Relaxed crystal structures

YFe2Ni3 (Cmmm), relaxed in r2SCAN:
{"group": "Cmmm", "cell": {"a": 4.887, "b": 8.636, "c": 3.992}, "sites": [["Y", "2a", 0, 0, 0], ["Ni", "4i", 0, 0.324, 0], ["Ni", "2c", 0.5, 0, 0.5], ["Fe", "4f", 0.25, 0.25, 0.5]]}

YFe2H3 (R-3m), relaxed in r2SCAN:
{"group": "R-3m", "cell": {"a": 5.646, "c": 13.123}, "sites": [["Y", "6c", 0, 0, 0.1323], ["Fe", "3b", 0, 0, 0.5], ["Fe", "9e", 0.5, 0, 0], ["H", "18h", 0.8657, 0.1343, 0.2671]]}
